Relaxed structures from a DFT study of interstitial H in amorphous In-Sn oxide (In:Sn = 9:1)

They can include metastable forms and reference structures, such as a clean host or a free molecule. Learned potentials proposed many of the starting structures, and made any amorphous part.

A periodic cell (HIn54O93Sn6, charge +1), relaxed in r2SCAN:
154
Lattice="12.5471 0 0 0 12.5471 0 0 0 12.5471" pbc="T T T"
In 4.887 4.642 0.208
Sn 10.857 5.002 0.269
O 2.062 11.147 0.324
O 11.639 0.011 0.467
In 3.753 1.606 0.653
O 12.459 3.766 0.912
O 1.602 1.324 1.121
O 7.678 1.737 1.231
O 7.05 4.824 1.192
O 11.948 6.53 1.166
O 9.394 7.942 1.302
O 12.089 9.546 1.336
In 4.991 11.281 1.325
O 9.384 11.325 1.365
O 6.402 7.864 1.456
Sn 1.6 9.465 1.471
O 3.735 9.516 1.489
In 7.916 9.488 1.486
H 9.444 2.257 1.604
In 1.324 5.916 1.595
O 4.744 3.132 1.74
O 4.069 5.847 1.747
In 12.073 1.911 1.752
O 9.818 4.91 2.01
Sn 11.32 11.25 2.074
In 8.134 6.339 2.196
O 10.006 1.9 2.321
O 3.971 0.239 2.359
O 2.037 7.74 2.394
O 6.763 11.18 2.356
In 6.767 3.189 2.541
In 11.097 7.927 2.542
In 8.193 0.249 2.566
In 4.536 7.794 2.556
In 1.926 0.079 2.919
O 12.27 0.188 3.133
O 1.358 10.613 3.107
In 3.797 4.513 3.38
O 1.676 5.209 3.522
O 8.122 9.256 3.551
O 12.191 2.761 3.679
O 10.839 10.229 3.706
O 6.651 1.406 3.789
In 10.337 3.902 3.804
O 2.946 2.581 3.952
O 8.23 3.714 4.045
O 10.018 6.815 4.037
O 7.215 6.52 4.167
O 12.503 8.018 4.174
In 4.596 1.123 4.278
O 4.876 9.174 4.324
O 5.542 4.052 4.425
O 3.887 6.696 4.356
In 6.631 10.4 4.431
In 1.866 7.185 4.537
O 8.914 12.488 4.511
In 0.144 10.096 4.796
In 1.178 3.655 4.886
O 2.706 12.388 4.859
In 11.702 1.094 5.077
In 8.589 7.979 5.097
O 5.443 11.835 5.342
In 8.047 1.712 5.443
O 11.679 4.697 5.398
Sn 7.237 4.927 5.416
O 10.086 2.348 5.549
In 9.742 10.904 5.629
In 11.416 6.792 5.673
In 3.705 10.554 5.654
O 1.898 9.422 5.791
O 11.742 11.703 5.926
In 4.901 7.461 6.009
O 10.454 8.847 6.043
O 2.769 4.479 6.134
O 7.87 10.04 6.111
O 0.707 2.048 6.178
O 4.546 1.62 6.35
O 9.021 5.088 6.432
O 0.904 6.785 6.397
O 6.969 3.231 6.547
In 4.672 3.698 6.533
In 2.49 0.97 6.663
O 5.714 5.661 6.754
O 7.778 7.467 6.946
O 5.124 9.326 7.046
In 10.68 3.788 7.058
O 7.6 0.841 7.362
In 5.638 12.488 7.445
O 3.308 7.385 7.493
O 3.578 11.791 7.47
In 1.317 8.457 7.636
In 2.159 5.497 7.84
O 10.894 6.803 7.801
O 9.833 11.071 7.936
In 7.133 9.158 7.99
O 0.969 0.159 8.099
In 10.333 8.883 8.135
O 11.086 2.073 8.252
O 2.623 2.391 8.313
O 0.33 4.434 8.299
In 8.758 6.125 8.276
O 12.214 9.607 8.462
In 0.594 2.297 8.581
In 7.007 2.809 8.623
In 11.734 11.79 8.569
O 5.086 3.613 8.661
O 6.854 11.087 8.792
In 4.173 8.786 8.918
In 8.564 12.463 9.016
O 10.203 4.581 9.058
In 5.454 5.693 9.289
O 1.019 6.914 9.264
O 6.022 7.841 9.347
O 2.158 9.439 9.267
In 2.389 11.617 9.26
O 5.614 0.942 9.441
O 7.459 4.907 9.373
Sn 11.812 5.852 9.409
O 8.857 8.121 9.386
O 3.375 5.487 9.597
O 8.35 1.98 9.928
In 3.957 2.214 9.901
O 4.189 10.697 9.976
O 10.443 0.221 10.087
In 10.428 2.564 10.216
O 0.437 11.343 10.395
O 11.336 7.539 10.538
O 2.765 0.562 10.746
In 0.054 9.283 10.654
In 5.9 11.616 10.669
O 0.164 2.088 10.767
In 2.353 6.811 10.908
O 12.115 4.91 11.148
O 4.021 8.026 11.072
O 7.926 12.175 11.223
O 10.592 9.862 11.316
O 5.923 5.949 11.441
Sn 9.576 8.098 11.413
O 6.177 3.286 11.469
In 7.797 4.678 11.578
In 3.361 9.875 11.749
In 0.965 0.217 11.839
In 7.148 1.523 11.818
O 3.336 3.106 11.75
In 1.203 3.634 11.755
O 9.32 6.126 11.839
In 6.055 8.024 11.773
In 9.932 11.737 11.835
O 7.895 9.042 11.901
O 9.683 3.474 11.962
O 1.52 8.573 12.045
O 5.526 10.15 12.179
O 5.306 0.374 12.402
O 2.171 5.394 12.368

A periodic cell (HIn54O93Sn6, charge +1), relaxed in HSE06:
154
Lattice="12.5471 0 0 0 12.5471 0 0 0 12.5471" pbc="T T T"
In 4.998 4.679 0.272
Sn 10.897 4.993 0.263
O 2.021 11.144 0.311
O 11.625 12.544 0.449
In 3.763 1.642 0.671
O 12.473 3.73 0.884
O 1.616 1.295 1.119
O 7.112 4.842 1.249
O 11.964 6.511 1.185
O 7.723 1.719 1.255
In 5.005 11.292 1.306
O 9.347 7.875 1.438
O 6.275 7.968 1.442
Sn 1.586 9.461 1.445
O 12.085 9.547 1.35
O 9.37 11.319 1.36
In 7.888 9.412 1.542
O 3.704 9.556 1.458
H 9.468 2.208 1.647
In 1.346 5.914 1.591
In 12.108 1.891 1.75
O 4.788 3.145 1.736
O 4.07 5.852 1.752
O 9.914 4.836 2.028
Sn 11.295 11.251 2.052
O 3.978 0.246 2.344
O 10.057 1.877 2.348
In 8.294 6.223 2.316
O 2.041 7.744 2.373
O 6.743 11.157 2.366
In 4.483 7.84 2.548
In 11.112 7.922 2.544
In 8.158 0.203 2.575
In 6.795 3.174 2.556
In 1.94 12.543 2.863
O 12.296 0.151 3.101
O 1.387 10.561 3.112
In 3.832 4.551 3.392
O 1.681 5.216 3.52
O 8.092 9.281 3.603
O 12.246 2.723 3.683
O 10.832 10.231 3.68
O 6.635 1.415 3.801
In 10.371 3.802 3.808
O 3.004 2.651 3.961
O 8.253 3.716 4.048
O 10.027 6.815 4.051
O 7.27 6.499 4.181
O 12.499 8.01 4.168
In 4.577 1.137 4.277
O 3.868 6.728 4.349
O 4.829 9.208 4.325
O 5.565 4.076 4.431
In 1.846 7.177 4.522
In 6.597 10.398 4.464
O 8.85 12.464 4.514
In 0.124 10.09 4.77
O 2.703 12.421 4.825
In 1.223 3.646 4.879
In 11.752 1.078 5.067
In 8.599 7.985 5.1
O 11.67 4.667 5.399
Sn 7.242 4.916 5.422
O 5.419 11.842 5.352
In 8.042 1.696 5.45
O 10.101 2.301 5.537
In 3.672 10.569 5.638
In 9.727 10.905 5.612
In 11.419 6.765 5.667
O 1.862 9.458 5.803
O 11.723 11.696 5.87
In 4.853 7.453 6.022
O 10.455 8.858 6.019
O 7.859 10.059 6.131
O 0.73 2.049 6.168
O 2.78 4.488 6.162
O 4.533 1.635 6.346
O 0.898 6.797 6.383
In 4.681 3.707 6.541
O 9.007 5.055 6.454
O 6.969 3.224 6.554
In 2.489 0.967 6.66
O 5.728 5.676 6.728
In 10.662 3.776 7.043
O 7.843 7.493 6.963
O 5.111 9.308 7.035
O 7.584 0.841 7.364
In 5.622 12.502 7.434
O 3.281 7.402 7.486
O 3.56 11.8 7.45
In 1.297 8.465 7.625
In 2.163 5.519 7.847
O 10.901 6.806 7.785
O 9.839 11.081 7.932
In 7.101 9.161 7.972
O 0.929 0.151 8.089
In 10.318 8.882 8.091
O 11.088 2.107 8.258
O 2.611 2.36 8.314
O 0.367 4.442 8.329
In 8.768 6.119 8.268
O 12.189 9.592 8.471
In 0.59 2.297 8.579
In 6.998 2.823 8.631
In 11.719 11.773 8.607
O 5.086 3.625 8.677
O 6.837 11.094 8.787
In 4.159 8.79 8.914
O 10.219 4.6 9.042
In 8.546 12.46 9.006
O 2.152 9.452 9.229
In 2.365 11.61 9.23
In 5.467 5.704 9.334
O 1.022 6.923 9.266
O 5.999 7.845 9.327
O 5.586 0.951 9.425
O 7.466 4.928 9.385
Sn 11.825 5.854 9.397
O 8.866 8.129 9.372
O 3.395 5.536 9.584
O 8.339 1.987 9.917
In 3.927 2.194 9.895
O 4.167 10.704 9.96
O 10.414 0.215 10.087
In 10.414 2.568 10.204
O 0.416 11.329 10.393
O 11.33 7.536 10.518
In 0.032 9.275 10.648
In 5.869 11.652 10.645
O 2.736 0.534 10.708
O 0.168 2.094 10.754
In 2.358 6.821 10.907
O 12.125 4.922 11.14
O 4.009 8.053 11.074
O 7.907 12.194 11.211
Sn 9.559 8.093 11.342
O 10.573 9.847 11.335
O 6.246 3.322 11.532
O 5.956 5.98 11.469
In 7.842 4.711 11.585
O 3.323 3.082 11.736
In 1.208 3.639 11.736
In 3.346 9.904 11.736
In 0.958 0.214 11.82
In 7.159 1.532 11.845
In 6.021 8.057 11.819
In 9.903 11.722 11.83
O 9.701 3.504 11.934
O 9.359 6.149 11.873
O 1.509 8.588 12.023
O 7.905 8.983 11.955
O 5.507 10.197 12.145
O 5.303 0.411 12.397
O 2.143 5.407 12.351

A periodic cell (HIn54O93Sn6, charge +1), relaxed in r2SCAN:
154
Lattice="12.5471 0 0 0 12.5471 0 0 0 12.5471" pbc="T T T"
In 4.884 4.651 0.189
Sn 10.83 4.989 0.234
O 11.609 0.078 0.444
O 2.066 11.205 0.394
In 3.776 1.632 0.601
O 12.338 3.679 0.87
O 1.629 1.403 1.046
O 7.017 4.843 1.136
O 11.944 6.513 1.16
O 9.297 11.194 1.235
O 7.807 1.764 1.252
O 9.392 7.967 1.292
In 7.884 9.515 1.335
In 5.027 11.285 1.327
O 6.436 7.883 1.447
Sn 1.544 9.515 1.495
O 3.744 9.531 1.472
O 12.049 9.732 1.506
In 1.346 5.96 1.584
O 4.762 3.152 1.714
O 4.069 5.895 1.731
In 11.981 1.861 1.786
O 9.749 4.952 1.942
In 8.072 6.379 2.095
Sn 11.134 11.491 2.169
O 4.053 0.286 2.326
O 2.004 7.772 2.374
O 6.787 11.12 2.372
In 6.817 3.203 2.487
In 11.119 7.939 2.494
In 8.198 0.24 2.571
In 4.56 7.849 2.559
O 10.249 0.75 2.787
In 2.051 12.533 2.808
O 0.04 0.15 3.148
O 1.619 10.506 3.228
In 3.796 4.556 3.361
O 1.645 5.259 3.52
O 8.336 9.257 3.508
H 9.221 9.72 3.534
O 11.954 2.899 3.602
O 6.633 1.453 3.754
O 10.706 10.334 3.762
O 2.946 2.66 3.928
In 10.297 4.318 3.869
O 8.257 3.757 4.007
O 7.26 6.549 4.134
O 10.096 6.722 4.057
O 12.468 8.113 4.167
In 4.585 1.181 4.272
O 3.88 6.779 4.343
O 5.038 9.217 4.313
O 5.543 4.086 4.392
In 1.857 7.274 4.509
In 6.757 10.562 4.493
In 0.161 10.2 4.733
O 8.409 12.173 4.655
In 1.141 3.659 4.83
O 2.789 12.425 4.808
In 11.602 1.123 4.882
In 8.601 7.887 5.173
Sn 7.203 4.918 5.387
O 5.439 11.874 5.385
In 7.961 1.654 5.455
O 11.697 4.712 5.48
O 9.975 2.216 5.616
In 3.727 10.573 5.6
In 11.47 6.839 5.713
O 1.904 9.459 5.785
In 9.734 10.937 5.764
O 11.716 11.753 5.88
O 0.653 2.023 6.045
In 4.921 7.501 6.009
O 2.735 4.502 6.105
O 10.415 8.809 6.063
O 7.9 9.853 6.107
O 4.517 1.643 6.342
O 9.026 5.084 6.36
O 0.932 6.836 6.377
O 6.948 3.233 6.53
In 4.625 3.707 6.52
In 2.44 0.963 6.603
O 5.661 5.652 6.722
In 10.62 3.695 7.025
O 7.677 7.365 6.963
O 5.119 9.352 7.064
O 7.547 0.846 7.4
O 3.315 7.418 7.495
O 3.535 11.787 7.46
In 5.581 12.491 7.466
In 1.343 8.507 7.619
In 2.169 5.53 7.814
O 10.897 6.796 7.803
In 7.128 9.119 8.011
O 9.822 11.074 7.957
O 0.965 0.182 8.08
In 8.776 6.084 8.244
In 10.368 8.873 8.166
O 11.11 2.042 8.256
O 2.621 2.387 8.255
O 0.377 4.445 8.311
O 12.226 9.659 8.42
In 0.606 2.321 8.567
In 6.978 2.783 8.616
O 5.07 3.619 8.647
In 11.725 11.85 8.565
O 6.839 11.066 8.792
In 4.154 8.824 8.925
O 10.214 4.554 9.011
In 8.531 12.464 9.034
In 5.445 5.694 9.245
O 1.018 6.944 9.247
O 7.449 4.899 9.336
O 8.842 8.109 9.334
O 2.135 9.463 9.292
In 2.382 11.652 9.263
O 5.576 0.94 9.428
Sn 11.831 5.829 9.386
O 5.99 7.849 9.363
O 3.373 5.507 9.577
O 8.348 1.98 9.916
In 3.933 2.236 9.872
O 4.163 10.714 10.021
O 10.431 0.22 10.078
In 10.433 2.545 10.206
O 0.439 11.377 10.399
O 11.34 7.546 10.472
In 0.084 9.299 10.602
O 2.766 0.593 10.75
O 0.158 2.098 10.731
In 5.894 11.639 10.672
In 2.335 6.804 10.898
O 12.119 4.923 11.144
O 3.982 8.04 11.083
O 10.605 9.847 11.243
O 7.928 12.174 11.208
O 5.904 5.941 11.403
Sn 9.588 8.088 11.351
O 6.192 3.26 11.459
In 7.787 4.671 11.527
O 3.346 3.148 11.716
In 6.034 8.013 11.7
In 0.956 0.251 11.849
In 1.183 3.595 11.798
O 9.307 6.138 11.805
O 7.886 8.992 11.805
In 3.353 9.886 11.798
In 9.95 11.71 11.81
In 7.219 1.535 11.86
O 9.653 3.497 11.899
O 1.484 8.62 12.074
O 5.569 10.144 12.184
O 5.352 0.38 12.409
O 2.138 5.386 12.36

A periodic cell (HIn54O93Sn6, charge +1), relaxed in HSE06:
154
Lattice="12.5471 0 0 0 12.5471 0 0 0 12.5471" pbc="T T T"
In 4.939 4.653 0.219
Sn 10.836 4.99 0.238
O 11.607 0.056 0.433
O 2.061 11.186 0.368
In 3.775 1.646 0.617
O 12.304 3.631 0.843
O 1.646 1.375 1.043
O 7.031 4.837 1.162
O 11.957 6.481 1.197
O 9.298 11.175 1.223
O 7.781 1.735 1.262
In 5.043 11.292 1.32
O 9.367 7.937 1.404
In 7.901 9.488 1.369
O 6.412 7.895 1.458
Sn 1.541 9.523 1.478
O 3.745 9.547 1.465
O 12.055 9.718 1.511
In 1.375 5.981 1.583
O 4.782 3.152 1.711
O 4.063 5.894 1.73
In 11.962 1.842 1.788
O 9.76 4.945 1.941
In 8.077 6.364 2.112
Sn 11.133 11.478 2.152
O 4.052 0.279 2.324
O 2.005 7.791 2.365
O 6.791 11.111 2.374
In 6.834 3.189 2.501
In 11.129 7.92 2.507
In 8.2 0.223 2.576
In 4.549 7.873 2.557
O 10.244 0.726 2.758
In 2.05 12.528 2.805
O 0.037 0.159 3.12
O 1.599 10.516 3.204
In 3.812 4.563 3.355
O 1.655 5.263 3.515
O 8.329 9.277 3.545
O 11.94 2.897 3.598
H 9.216 9.729 3.551
O 10.701 10.326 3.736
O 6.629 1.457 3.775
O 2.967 2.688 3.921
In 10.311 4.335 3.861
O 8.277 3.753 4.015
O 7.305 6.534 4.14
O 10.127 6.699 4.094
O 12.473 8.11 4.167
In 4.58 1.181 4.274
O 3.869 6.81 4.333
O 5.027 9.238 4.318
O 5.557 4.103 4.379
In 1.849 7.274 4.498
In 6.751 10.565 4.51
In 0.156 10.193 4.708
O 8.405 12.172 4.655
In 1.159 3.655 4.822
O 2.797 12.434 4.799
In 11.611 1.123 4.873
In 8.616 7.887 5.172
Sn 7.21 4.91 5.381
O 5.436 11.872 5.402
In 7.958 1.644 5.466
O 11.693 4.693 5.494
O 9.973 2.163 5.645
In 3.723 10.58 5.599
In 11.483 6.825 5.726
O 1.897 9.476 5.779
In 9.739 10.941 5.751
O 11.713 11.744 5.815
O 0.671 2.014 6.01
In 4.888 7.494 6.014
O 10.42 8.814 6.046
O 2.742 4.499 6.128
O 7.906 9.864 6.115
O 4.5 1.656 6.332
O 9.009 5.052 6.38
O 0.938 6.849 6.37
O 6.938 3.231 6.53
In 4.636 3.716 6.521
In 2.431 0.959 6.602
O 5.678 5.663 6.687
In 10.596 3.679 7.013
O 7.727 7.381 6.972
O 5.114 9.329 7.063
O 7.527 0.851 7.407
O 3.303 7.427 7.491
O 3.527 11.797 7.451
In 5.566 12.509 7.465
In 1.342 8.516 7.607
In 2.177 5.545 7.82
O 10.908 6.804 7.8
O 9.84 11.094 7.944
In 7.111 9.12 7.994
O 0.935 0.175 8.081
In 10.365 8.878 8.128
In 8.786 6.078 8.233
O 11.122 2.083 8.274
O 2.61 2.354 8.261
O 0.425 4.453 8.363
O 12.216 9.644 8.433
In 0.607 2.321 8.589
In 6.969 2.793 8.615
In 11.724 11.831 8.615
O 5.07 3.626 8.655
O 6.835 11.068 8.79
In 4.152 8.821 8.927
O 10.228 4.576 8.994
In 8.521 12.466 9.024
In 2.373 11.647 9.247
O 7.454 4.918 9.344
In 5.457 5.697 9.283
O 1.024 6.955 9.257
O 8.855 8.127 9.315
O 2.143 9.475 9.255
O 5.553 0.943 9.425
Sn 11.844 5.832 9.385
O 5.983 7.853 9.363
O 3.394 5.546 9.566
O 8.339 1.988 9.9
In 3.912 2.223 9.87
O 4.156 10.71 10.019
O 10.409 0.218 10.079
In 10.417 2.56 10.199
O 0.431 11.359 10.406
O 11.34 7.538 10.468
In 0.075 9.286 10.603
O 2.739 0.578 10.717
O 0.161 2.1 10.734
In 5.88 11.647 10.659
In 2.344 6.806 10.896
O 12.103 4.929 11.147
O 3.981 8.048 11.089
O 10.592 9.836 11.242
O 7.915 12.191 11.197
Sn 9.576 8.087 11.281
O 5.92 5.956 11.427
O 6.228 3.281 11.484
In 7.808 4.689 11.529
O 3.334 3.134 11.713
In 6.026 8.027 11.722
In 0.96 0.243 11.846
In 1.165 3.598 11.799
O 9.314 6.166 11.833
O 7.898 8.948 11.847
In 3.357 9.891 11.793
In 9.936 11.698 11.805
In 7.205 1.535 11.866
O 9.65 3.525 11.878
O 1.483 8.623 12.059
O 5.565 10.158 12.171
O 2.099 5.392 12.348
O 5.333 0.388 12.4

A periodic cell (HIn54O93Sn6, charge -1), relaxed in r2SCAN:
154
Lattice="12.5471 0 0 0 12.5471 0 0 0 12.5471" pbc="T T T"
In 4.935 4.639 0.206
Sn 10.823 5.04 0.245
O 2.125 11.212 0.415
O 11.769 0.024 0.524
In 3.83 1.636 0.598
O 12.316 3.684 0.886
O 1.683 1.44 1.048
O 7.016 4.838 1.154
O 11.92 6.534 1.224
O 7.753 1.767 1.325
O 9.412 7.949 1.337
O 9.335 11.2 1.277
In 5.029 11.28 1.29
O 6.412 7.865 1.438
Sn 1.586 9.511 1.512
O 3.758 9.501 1.463
In 7.948 9.508 1.474
O 12.098 9.712 1.517
In 1.311 5.964 1.604
O 4.764 3.155 1.74
O 4.089 5.875 1.743
In 11.98 1.85 1.795
O 9.724 4.936 1.942
In 8.058 6.391 2.1
Sn 11.169 11.47 2.183
O 4.072 0.279 2.328
O 6.771 11.164 2.343
O 2.024 7.758 2.393
In 6.815 3.209 2.533
In 8.226 0.221 2.579
In 4.556 7.827 2.566
In 11.098 8.011 2.568
In 2.068 0.01 2.805
O 10.286 0.747 2.802
O 0.073 0.155 3.207
O 1.679 10.512 3.239
In 3.794 4.539 3.364
O 1.635 5.24 3.526
O 8.155 9.21 3.547
O 11.944 2.909 3.607
O 6.626 1.462 3.8
O 10.844 10.319 3.786
O 2.942 2.648 3.944
In 10.301 4.348 3.875
O 8.277 3.728 4.048
O 7.246 6.483 4.136
O 10.104 6.691 4.072
O 12.493 8.1 4.2
In 4.596 1.156 4.279
O 4.953 9.183 4.323
O 5.54 4.078 4.415
O 3.869 6.726 4.354
In 6.743 10.496 4.449
In 1.854 7.237 4.527
O 8.427 12.189 4.641
In 0.217 10.224 4.746
In 1.129 3.65 4.841
O 2.785 12.428 4.816
In 11.586 1.119 4.892
In 8.564 7.919 5.104
Sn 7.216 4.905 5.418
O 5.439 11.838 5.353
In 7.976 1.645 5.467
O 11.699 4.708 5.506
In 3.715 10.564 5.589
In 9.715 10.85 5.633
O 9.986 2.197 5.678
In 11.457 6.839 5.731
O 1.895 9.461 5.826
O 11.703 11.754 5.945
In 4.898 7.485 6.006
O 10.395 8.771 6.039
O 0.643 2.019 6.05
O 2.729 4.488 6.122
O 7.861 9.871 6.128
O 4.51 1.635 6.347
O 9.033 5.061 6.392
O 0.928 6.815 6.396
In 4.631 3.702 6.522
In 2.435 0.976 6.607
O 6.939 3.224 6.554
O 5.66 5.653 6.737
O 7.71 7.359 6.944
In 10.62 3.706 7.071
O 5.093 9.329 7.056
O 7.533 0.828 7.388
O 3.521 11.783 7.442
In 5.578 12.462 7.435
O 3.306 7.39 7.505
In 1.32 8.482 7.644
In 2.161 5.509 7.84
O 10.913 6.828 7.824
O 9.771 11.004 7.853
In 7.117 9.11 7.986
O 0.971 0.199 8.076
In 10.335 8.889 8.137
O 11.12 2.093 8.309
O 2.608 2.407 8.264
In 8.78 6.097 8.259
O 0.374 4.449 8.356
O 12.209 9.664 8.419
In 11.705 11.826 8.373
In 0.602 2.324 8.617
In 6.96 2.757 8.638
O 5.063 3.632 8.655
O 6.773 11.052 8.742
In 4.151 8.813 8.924
O 10.205 4.61 9.04
In 8.52 12.382 8.98
In 2.367 11.644 9.249
O 7.437 4.904 9.33
In 5.438 5.703 9.253
O 1.01 6.939 9.264
O 2.134 9.445 9.287
O 5.547 0.955 9.373
Sn 11.814 5.848 9.422
O 5.989 7.845 9.359
O 8.829 8.143 9.353
O 3.363 5.502 9.604
O 10.463 0.108 9.9
O 8.366 1.942 9.873
In 3.933 2.245 9.872
O 4.144 10.718 9.991
In 10.423 2.381 10.306
O 0.496 11.387 10.405
O 11.331 7.603 10.499
In 0.037 9.361 10.639
In 5.854 11.679 10.645
O 2.788 0.6 10.733
O 0.163 2.093 10.782
In 2.314 6.804 10.919
O 3.98 8.021 11.079
O 7.869 12.105 11.099
O 12.17 5 11.196
O 10.581 9.936 11.314
O 5.914 5.944 11.409
Sn 9.574 8.164 11.369
O 6.277 3.213 11.483
In 7.806 4.697 11.507
O 3.373 3.162 11.722
In 6.035 8.028 11.746
In 1.19 3.599 11.843
O 9.295 6.207 11.818
In 3.343 9.877 11.769
In 9.949 11.873 11.827
In 1.016 0.239 11.871
In 7.405 1.508 11.879
O 9.665 3.602 11.852
O 7.874 9.016 11.897
H 9.629 1.159 12.13
O 1.482 8.634 12.077
O 5.512 10.147 12.136
O 5.381 0.389 12.402
O 2.144 5.392 12.398

A periodic cell (HIn54O93Sn6, charge -1), relaxed in HSE06:
154
Lattice="12.5471 0 0 0 12.5471 0 0 0 12.5471" pbc="T T T"
In 4.989 4.64 0.232
Sn 10.831 5.034 0.244
O 2.122 11.19 0.391
O 11.772 0.005 0.52
In 3.821 1.646 0.616
O 12.293 3.637 0.857
O 1.699 1.4 1.057
O 7.033 4.826 1.18
O 11.939 6.499 1.246
O 7.742 1.728 1.317
O 9.34 11.184 1.269
In 5.04 11.288 1.29
O 9.391 7.918 1.446
O 6.392 7.871 1.454
Sn 1.584 9.52 1.499
O 3.757 9.514 1.463
In 7.964 9.484 1.51
O 12.102 9.697 1.527
In 1.344 5.979 1.597
O 4.786 3.152 1.733
O 4.083 5.871 1.74
In 11.965 1.835 1.802
O 9.746 4.926 1.941
In 8.071 6.368 2.11
Sn 11.174 11.463 2.172
O 4.07 0.272 2.333
O 6.773 11.155 2.345
O 2.021 7.773 2.382
In 6.839 3.184 2.535
In 8.232 0.199 2.576
In 4.547 7.845 2.567
In 11.122 7.976 2.569
In 2.067 0.01 2.815
O 10.284 0.729 2.775
O 0.07 0.171 3.196
O 1.654 10.526 3.219
In 3.813 4.539 3.355
O 1.643 5.24 3.516
O 11.932 2.909 3.609
O 8.131 9.229 3.582
O 6.62 1.467 3.815
O 10.85 10.335 3.776
O 2.959 2.674 3.936
In 10.314 4.361 3.873
O 8.297 3.713 4.051
O 7.298 6.464 4.132
O 10.138 6.669 4.1
O 12.499 8.1 4.198
In 4.591 1.158 4.286
O 3.857 6.75 4.342
O 4.934 9.2 4.333
O 5.551 4.089 4.405
In 1.844 7.226 4.51
In 6.726 10.499 4.468
O 8.424 12.196 4.635
In 0.209 10.222 4.733
In 1.144 3.648 4.836
O 2.791 12.441 4.817
In 11.596 1.12 4.894
In 8.579 7.919 5.095
Sn 7.222 4.893 5.404
O 5.431 11.84 5.373
In 7.977 1.637 5.473
O 11.693 4.69 5.526
In 3.707 10.575 5.599
In 9.711 10.855 5.612
O 9.988 2.151 5.719
In 11.47 6.829 5.74
O 1.88 9.493 5.832
O 11.698 11.75 5.92
O 0.66 2.014 6.023
In 4.863 7.48 6.01
O 10.396 8.781 6.011
O 2.736 4.484 6.144
O 7.859 9.891 6.136
O 4.493 1.652 6.342
O 9.014 5.04 6.398
O 0.939 6.826 6.383
In 4.643 3.715 6.521
In 2.427 0.979 6.616
O 6.934 3.223 6.551
O 5.681 5.667 6.695
O 7.76 7.386 6.946
In 10.593 3.699 7.074
O 5.083 9.313 7.055
O 7.514 0.833 7.393
O 3.515 11.799 7.445
In 5.564 12.482 7.441
O 3.295 7.397 7.499
In 1.315 8.487 7.634
In 2.167 5.522 7.844
O 10.939 6.858 7.811
O 9.776 11.012 7.834
In 7.096 9.115 7.965
O 0.945 0.2 8.08
In 10.326 8.898 8.091
In 8.784 6.101 8.238
O 2.59 2.385 8.278
O 11.118 2.147 8.361
O 0.415 4.46 8.405
O 12.197 9.654 8.425
In 11.705 11.8 8.377
In 0.595 2.327 8.646
In 6.956 2.767 8.634
O 5.064 3.638 8.66
O 6.765 11.055 8.743
In 4.147 8.81 8.924
O 10.207 4.673 9.006
In 8.506 12.378 8.967
O 2.144 9.456 9.248
In 2.356 11.639 9.242
O 7.438 4.923 9.331
In 5.448 5.707 9.289
O 1.015 6.951 9.269
O 5.98 7.846 9.347
O 8.841 8.162 9.333
O 5.529 0.959 9.379
Sn 11.823 5.858 9.416
O 3.383 5.54 9.592
O 10.443 0.08 9.883
O 8.346 1.944 9.872
In 3.913 2.234 9.871
O 4.136 10.713 9.995
In 10.411 2.319 10.351
O 0.493 11.37 10.407
O 11.332 7.599 10.494
In 0.024 9.356 10.64
In 5.84 11.681 10.638
O 2.765 0.586 10.707
O 0.168 2.084 10.795
In 2.322 6.811 10.913
O 3.984 8.028 11.087
O 7.855 12.123 11.097
O 12.155 5.008 11.194
Sn 9.561 8.162 11.301
O 10.569 9.921 11.317
O 5.935 5.959 11.432
O 6.301 3.244 11.505
In 7.832 4.712 11.493
O 3.355 3.146 11.72
In 1.171 3.607 11.834
O 9.668 3.628 11.825
O 9.302 6.233 11.848
In 6.029 8.039 11.779
In 3.347 9.878 11.768
In 9.936 11.855 11.821
In 1.021 0.225 11.87
In 7.366 1.508 11.875
O 7.888 8.97 11.938
H 9.682 1.166 12.091
O 1.481 8.639 12.062
O 5.511 10.159 12.134
O 5.355 0.396 12.395
O 2.112 5.4 12.379
